Relaxed crystal structures

Ti10Ge3Si3 (P-62m), relaxed in r2SCAN:
{"group": "P-62m", "cell": {"a": 7.496, "c": 5.155}, "sites": [["Ti", "3f", 0.2503, 0, 0], ["Ti", "3g", 0.7486, 0, 0.5], ["Ti", "4h", "1/3", "2/3", 0.2534], ["Ge", "3f", 0.6083, 0, 0], ["Si", "3g", 0.389, 0, 0.5]]}
